Relaxed structures from a DFT study of (2,4-dimethylpentadienyl)(ethylcyclopentadienyl)ruthenium adsorbed on bare Co(0001)

They can include metastable forms and reference structures, such as a clean host or a free molecule. Learned potentials proposed many of the starting structures, and made any amorphous part.

A slab (C14Co112H20Ru, net moment 188 μB), relaxed in vdW-DF2 with the first 56 atoms held:
147
Lattice="13.4975 0 0 -6.7487 11.6892 0 0 0 31.065" pbc="T T F"
Co 3.856 0.556 5.177
Co 10.606 0.556 5.177
Co -0.483 1.392 5.177
Co 6.267 1.392 5.177
Co 1.928 2.226 5.177
Co 8.678 2.226 5.177
Co 4.339 3.062 5.177
Co 11.087 3.062 5.177
Co 0 3.897 5.177
Co 6.748 3.897 5.177
Co 2.411 4.731 5.177
Co 9.159 4.731 5.177
Co -1.928 5.566 5.177
Co 4.82 5.566 5.177
Co 0.482 6.402 5.177
Co 7.231 6.402 5.177
Co -3.856 7.236 5.177
Co 2.892 7.236 5.177
Co -1.447 8.071 5.177
Co 5.303 8.071 5.177
Co 0.964 8.906 5.177
Co 7.712 8.906 5.177
Co -3.375 9.741 5.177
Co 3.375 9.741 5.177
Co -0.964 10.576 5.177
Co 5.784 10.576 5.177
Co -5.303 11.411 5.177
Co 1.447 11.411 5.177
Co 5.303 0.279 7.249
Co 12.051 0.279 7.249
Co 0.964 1.113 7.249
Co 7.712 1.113 7.249
Co 3.375 1.948 7.249
Co 10.123 1.948 7.249
Co -0.964 2.783 7.249
Co 5.784 2.783 7.249
Co 1.447 3.618 7.249
Co 8.195 3.618 7.249
Co 3.856 4.453 7.249
Co 10.606 4.453 7.249
Co -0.483 5.288 7.249
Co 6.267 5.288 7.249
Co 1.928 6.123 7.249
Co 8.677 6.123 7.249
Co -2.411 6.957 7.249
Co 4.339 6.957 7.249
Co 0 7.793 7.249
Co 6.748 7.793 7.249
Co -4.339 8.628 7.249
Co 2.411 8.628 7.249
Co -1.928 9.462 7.249
Co 4.82 9.462 7.249
Co 0.483 10.298 7.249
Co 7.231 10.298 7.249
Co -3.856 11.133 7.249
Co 2.892 11.133 7.249
Co -3.848 7.242 9.35
Co 7.718 8.906 9.348
Co 5.779 10.591 9.338
Co -5.293 11.418 9.341
Co 3.871 0.56 9.353
Co 10.606 0.581 9.415
Co -0.495 1.405 9.387
Co 6.287 1.389 9.357
Co 1.937 2.23 9.351
Co 8.71 2.219 9.38
Co 4.347 3.064 9.353
Co -0.006 3.882 9.367
Co 6.769 3.897 9.352
Co 2.415 4.731 9.362
Co 9.175 4.729 9.359
Co -1.924 5.555 9.358
Co 4.828 5.565 9.36
Co 0.49 6.398 9.359
Co 7.237 6.404 9.353
Co 2.901 7.235 9.364
Co -1.435 8.072 9.356
Co 5.308 8.071 9.356
Co 0.972 8.9 9.362
Co -3.365 9.744 9.354
Co 3.377 9.742 9.353
Co -0.955 10.573 9.359
Co 1.452 11.403 9.358
Co 11.091 3.047 9.463
Co 0.973 1.127 11.329
Co 3.381 1.951 11.349
Co 5.763 2.79 11.328
Co 8.214 3.628 11.335
Co -0.455 5.283 11.342
Co 6.272 5.29 11.346
Co 8.674 6.148 11.327
Co -2.393 6.987 11.334
Co -4.329 8.639 11.35
Co 4.829 9.457 11.336
Co 7.237 10.293 11.305
Co -3.844 11.137 11.34
Co 5.306 0.279 11.351
Co 12.04 0.274 11.409
Co 7.721 1.081 11.355
Co 1.455 3.626 11.354
Co 3.861 4.459 11.364
Co 10.632 4.499 11.402
Co 1.938 6.122 11.366
Co 4.347 6.957 11.365
Co 0.01 7.792 11.364
Co 6.751 7.793 11.354
Co 2.416 8.615 11.361
Co -1.922 9.473 11.361
Co 0.484 10.284 11.354
Co 2.907 11.093 11.365
Co -0.96 2.774 11.515
Co 10.136 1.92 11.679
C 8.775 2.306 13.244
H 7.943 1.585 13.341
H 8.295 3.307 13.292
H 7.038 10.524 13.588
Ru 11.844 1.376 13.782
H 1.469 1.232 13.959
H 8.841 5.024 14.093
H -3.43 6.388 14.109
C 9.875 5.324 14.178
C 6.683 11.31 14.238
H -0.472 4.539 14.26
C 9.679 2.094 14.413
H 4.312 9.643 14.365
C 0.587 0.872 14.464
C 10.868 4.47 14.533
H -1.2 6.096 14.693
C 10.661 3.035 14.853
C -1.25 5.019 14.86
H 8.853 0.147 14.964
H 6.36 8.468 15.222
C 5.589 11.17 15.159
C 4.737 9.936 15.331
C 9.067 1.115 15.424
C -0.103 1.534 15.519
H 8.113 1.529 15.774
H 0.161 2.488 15.947
H 11.007 2.853 15.868
H -1.014 4.826 15.913
C 5.547 8.741 15.899
C 12.341 0.663 15.959
H 4.9 7.869 16.015
H 3.896 10.161 15.993
H 9.693 0.953 16.298
H 11.676 0.856 16.785
H 5.979 8.985 16.872

The free adsorbate (C14H20Ru), relaxed in rev-vdW-DF2:
35
C14H20Ru
Ru -0.702 -0.549 0.22
C -1.937 0.536 -1.21
C -1.028 1.495 -0.647
C -0.054 2.335 -1.421
C 1.206 2.722 -0.649
C -1.301 1.555 0.759
C -2.364 0.649 1.055
C -2.775 0.014 -0.16
H -2 0.273 -2.264
H 0.221 1.795 -2.342
H -0.571 3.254 -1.754
H 1.744 1.826 -0.308
H 0.965 3.325 0.239
H 1.884 3.317 -1.277
H -0.784 2.177 1.485
H -2.781 0.459 2.041
H -3.586 -0.7 -0.271
C -0.423 -2.413 -0.839
C 0.793 -1.653 -0.884
C 1.389 -1.225 -2.203
C 1.399 -1.167 0.319
C 0.815 -1.186 1.627
C 1.435 -0.311 2.69
C -0.396 -1.907 1.888
H -0.932 -2.53 -1.802
H -0.521 -3.29 -0.2
H 0.602 -1.103 -2.961
H 2.082 -1.998 -2.575
H 1.947 -0.28 -2.122
H 2.273 -0.519 0.19
H 1.972 0.548 2.262
H 2.151 -0.894 3.293
H 0.664 0.066 3.377
H -0.51 -2.952 1.603
H -0.878 -1.67 2.842

The free adsorbate (C14H20Ru), relaxed in vdW-DF2:
35
C14H20Ru
Ru -0.718 -0.556 0.23
C -2.002 0.596 -1.217
C -1.09 1.559 -0.661
C -0.113 2.402 -1.452
C 1.192 2.756 -0.709
C -1.358 1.625 0.748
C -2.423 0.72 1.053
C -2.84 0.082 -0.161
H -2.074 0.337 -2.263
H 0.126 1.88 -2.384
H -0.615 3.333 -1.746
H 1.737 1.851 -0.429
H 0.99 3.321 0.204
H 1.838 3.367 -1.342
H -0.844 2.248 1.463
H -2.842 0.547 2.031
H -3.652 -0.618 -0.269
C -0.378 -2.468 -0.868
C 0.836 -1.7 -0.869
C 1.464 -1.264 -2.186
C 1.427 -1.219 0.347
C 0.841 -1.247 1.658
C 1.476 -0.374 2.733
C -0.367 -1.967 1.936
H -0.857 -2.589 -1.835
H -0.505 -3.324 -0.222
H 0.699 -1.138 -2.954
H 2.16 -2.031 -2.543
H 2.017 -0.326 -2.091
H 2.301 -0.584 0.231
H 2.009 0.48 2.309
H 2.189 -0.962 3.321
H 0.717 -0.001 3.423
H -0.505 -2.991 1.623
H -0.836 -1.746 2.891

A slab (C14Co112H20Ru, net moment 185.1 μB), relaxed in rev-vdW-DF2 with the first 56 atoms held:
147
Lattice="13.0856 0 0 -6.5428 11.3324 0 0 0 30.117" pbc="T T F"
Co 3.738 0.539 5.019
Co 10.282 0.539 5.019
Co -0.468 1.349 5.019
Co 6.076 1.349 5.019
Co 1.869 2.158 5.019
Co 8.413 2.158 5.019
Co 4.206 2.969 5.019
Co 10.749 2.969 5.019
Co 0 3.778 5.019
Co 6.542 3.778 5.019
Co 2.337 4.587 5.019
Co 8.879 4.587 5.019
Co -1.869 5.396 5.019
Co 4.673 5.396 5.019
Co 0.468 6.206 5.019
Co 7.01 6.206 5.019
Co -3.739 7.015 5.019
Co 2.804 7.015 5.019
Co -1.402 7.824 5.019
Co 5.141 7.824 5.019
Co 0.935 8.634 5.019
Co 7.477 8.634 5.019
Co -3.272 9.444 5.019
Co 3.272 9.444 5.019
Co -0.935 10.253 5.019
Co 5.608 10.253 5.019
Co -5.141 11.063 5.019
Co 1.402 11.063 5.019
Co 5.141 0.27 7.028
Co 11.683 0.27 7.028
Co 0.935 1.079 7.028
Co 7.477 1.079 7.028
Co 3.272 1.888 7.028
Co 9.814 1.888 7.028
Co -0.935 2.698 7.028
Co 5.608 2.698 7.028
Co 1.402 3.508 7.028
Co 7.945 3.508 7.028
Co 3.738 4.317 7.028
Co 10.282 4.317 7.028
Co -0.468 5.127 7.028
Co 6.076 5.127 7.028
Co 1.869 5.936 7.028
Co 8.413 5.936 7.028
Co -2.337 6.745 7.028
Co 4.206 6.745 7.028
Co 0 7.555 7.028
Co 6.542 7.555 7.028
Co -4.206 8.364 7.028
Co 2.337 8.364 7.028
Co -1.869 9.174 7.028
Co 4.673 9.174 7.028
Co 0.468 9.984 7.028
Co 7.01 9.984 7.028
Co -3.739 10.793 7.028
Co 2.804 10.793 7.028
Co 3.737 0.545 9.06
Co 10.267 0.518 9.111
Co -0.469 1.348 9.063
Co 6.087 1.35 9.057
Co 1.869 2.164 9.066
Co 8.415 2.159 9.066
Co 4.21 2.97 9.066
Co 10.752 2.965 9.065
Co 0.003 3.779 9.067
Co 6.545 3.778 9.067
Co 2.342 4.588 9.06
Co 8.882 4.588 9.069
Co -1.867 5.394 9.064
Co 4.679 5.396 9.061
Co 0.465 6.212 9.067
Co 7.014 6.206 9.068
Co -3.735 7.017 9.062
Co 2.806 7.034 9.082
Co -1.4 7.838 9.077
Co 5.147 7.836 9.061
Co 0.959 8.636 9.1
Co 7.488 8.631 9.057
Co -3.262 9.448 9.06
Co -0.927 10.246 9.07
Co 5.608 10.259 9.068
Co 1.428 11.049 9.111
Co -5.132 11.069 9.056
Co 3.256 9.445 9.159
Co 5.128 0.31 10.984
Co 11.693 0.288 11.026
Co 0.932 1.086 10.998
Co 7.483 1.089 10.994
Co 3.259 1.918 11.03
Co 9.804 1.92 11.002
Co -0.931 2.713 11.003
Co 5.619 2.717 11.003
Co 1.399 3.503 11.009
Co 7.944 3.518 11.008
Co 3.743 4.312 11.004
Co 10.284 4.322 11.011
Co -0.474 5.122 11.007
Co 6.085 5.127 11.014
Co 1.867 5.892 10.983
Co 8.417 5.934 11.014
Co -2.349 6.734 10.994
Co 4.242 6.722 10.969
Co 0 7.533 11.011
Co 6.571 7.552 11.002
Co -4.181 8.367 11
Co 4.737 9.187 11.024
Co 0.446 9.99 11.03
Co 7.071 9.978 10.968
Co -3.739 10.798 11.024
Co -1.867 9.181 11.079
Co 2.321 8.309 11.18
Co 2.791 10.761 11.3
H 3.699 0.589 11.998
H 3.623 7.971 12.64
C 4.374 10.603 12.671
H 11.721 0.071 12.847
C -0.997 9.371 12.787
H 4.868 9.629 12.948
H 10.039 1.713 13.229
H 5.69 0.266 13.251
C 2.743 7.844 13.35
H 2.491 6.784 13.473
H -0.795 7.21 13.469
Ru 1.181 9.388 13.471
C -0.717 10.565 13.581
C 3.237 10.898 13.575
C -0.68 8.271 13.698
C 9.586 1.023 13.966
H 8.526 1.296 14.06
C 2.814 8.56 14.6
C 2.882 9.986 14.634
H 10.085 1.221 14.934
C -0.341 10.226 14.913
C -0.304 8.795 14.976
H 2.687 10.445 15.611
H 7.056 0.681 15.72
H 2.082 6.894 15.771
C 2.72 7.782 15.886
H -0.063 8.201 15.854
C -0.185 11.219 16.031
H 5.381 0.389 16.152
H 3.727 7.426 16.159
H 2.344 8.391 16.72
H 1.237 10.167 17.319
C 0.242 10.631 17.373
H -0.467 9.863 17.717
H 6.826 0.083 18.141

A slab (C14Co112H20Ru, net moment 188.1 μB), relaxed in vdW-DF2 with the first 56 atoms held:
147
Lattice="13.4975 0 0 -6.7487 11.6892 0 0 0 31.065" pbc="T T F"
Co 3.856 0.556 5.177
Co 10.606 0.556 5.177
Co -0.483 1.392 5.177
Co 6.267 1.392 5.177
Co 1.928 2.226 5.177
Co 8.678 2.226 5.177
Co 4.339 3.062 5.177
Co 11.087 3.062 5.177
Co 0 3.897 5.177
Co 6.748 3.897 5.177
Co 2.411 4.731 5.177
Co 9.159 4.731 5.177
Co -1.928 5.566 5.177
Co 4.82 5.566 5.177
Co 0.482 6.402 5.177
Co 7.231 6.402 5.177
Co -3.856 7.236 5.177
Co 2.892 7.236 5.177
Co -1.447 8.071 5.177
Co 5.303 8.071 5.177
Co 0.964 8.906 5.177
Co 7.712 8.906 5.177
Co -3.375 9.741 5.177
Co 3.375 9.741 5.177
Co -0.964 10.576 5.177
Co 5.784 10.576 5.177
Co -5.303 11.411 5.177
Co 1.447 11.411 5.177
Co 5.303 0.279 7.249
Co 12.051 0.279 7.249
Co 0.964 1.113 7.249
Co 7.712 1.113 7.249
Co 3.375 1.948 7.249
Co 10.123 1.948 7.249
Co -0.964 2.783 7.249
Co 5.784 2.783 7.249
Co 1.447 3.618 7.249
Co 8.195 3.618 7.249
Co 3.856 4.453 7.249
Co 10.606 4.453 7.249
Co -0.483 5.288 7.249
Co 6.267 5.288 7.249
Co 1.928 6.123 7.249
Co 8.677 6.123 7.249
Co -2.411 6.957 7.249
Co 4.339 6.957 7.249
Co 0 7.793 7.249
Co 6.748 7.793 7.249
Co -4.339 8.628 7.249
Co 2.411 8.628 7.249
Co -1.928 9.462 7.249
Co 4.82 9.462 7.249
Co 0.483 10.298 7.249
Co 7.231 10.298 7.249
Co -3.856 11.133 7.249
Co 2.892 11.133 7.249
Co 3.859 0.56 9.346
Co 6.28 1.389 9.344
Co 8.68 2.226 9.349
Co 11.097 3.058 9.346
Co -1.921 5.563 9.345
Co -3.853 7.239 9.345
Co 5.311 8.075 9.34
Co 7.725 8.904 9.349
Co 10.594 0.535 9.404
Co -0.482 1.384 9.361
Co 1.934 2.231 9.359
Co 4.342 3.062 9.361
Co 0.008 3.897 9.354
Co 6.751 3.897 9.355
Co 2.416 4.735 9.353
Co 9.165 4.732 9.355
Co 4.825 5.563 9.351
Co 0.485 6.412 9.361
Co 7.236 6.399 9.357
Co 2.895 7.253 9.364
Co -1.436 8.087 9.375
Co 0.979 8.912 9.394
Co -3.353 9.744 9.36
Co 3.357 9.756 9.429
Co -0.958 10.561 9.377
Co 5.793 10.584 9.352
Co -5.287 11.412 9.352
Co 1.475 11.398 9.416
Co 5.313 0.316 11.333
Co 0.955 1.117 11.345
Co 7.72 1.131 11.347
Co 10.113 1.991 11.327
Co -0.959 2.794 11.347
Co 5.801 2.808 11.348
Co 8.196 3.634 11.35
Co -0.478 5.284 11.343
Co 1.939 6.091 11.343
Co -2.429 6.929 11.318
Co 4.359 6.944 11.322
Co 6.768 7.788 11.349
Co -4.325 8.63 11.346
Co 4.864 9.441 11.316
Co 7.273 10.293 11.323
Co 12.046 0.281 11.376
Co 3.365 1.974 11.387
Co 1.449 3.613 11.356
Co 3.862 4.45 11.354
Co 10.612 4.455 11.351
Co 6.271 5.292 11.361
Co 8.679 6.119 11.356
Co 0.03 7.779 11.382
Co 0.491 10.349 11.414
Co -3.853 11.13 11.374
Co 2.394 8.598 11.453
Co -1.92 9.42 11.47
Co 2.923 11.115 11.683
H 3.848 0.596 12.333
C -1.355 9.328 13.336
H 11.895 0.22 13.482
H 3.584 8.472 13.473
C 4.388 11.116 13.531
H 4.833 10.139 13.699
H 10.243 1.897 13.918
H -1.073 7.141 13.867
H -1.347 11.505 13.944
Ru 0.905 9.442 13.959
C -0.997 8.177 14.159
C 2.852 8.229 14.233
C -1.152 10.476 14.204
C 3.267 11.453 14.333
H 2.771 7.164 14.42
H 8.647 1.452 14.535
C 9.715 1.233 14.604
C 2.541 10.539 15.171
C 2.612 9.106 15.327
C -0.618 8.625 15.463
C -0.729 10.056 15.502
H 10.039 1.478 15.623
H 2.068 11.042 16.011
H -0.343 7.991 16.292
H 6.519 0.241 16.406
H 2.014 7.505 16.672
C 2.421 8.516 16.718
C -0.617 10.952 16.709
H -2.713 11.586 16.711
H 3.402 8.454 17.203
H 1.782 9.13 17.354
H 0.09 10.534 17.431
C -1.993 11.139 17.4
H -2.394 10.179 17.731
H 4.851 0.102 18.27
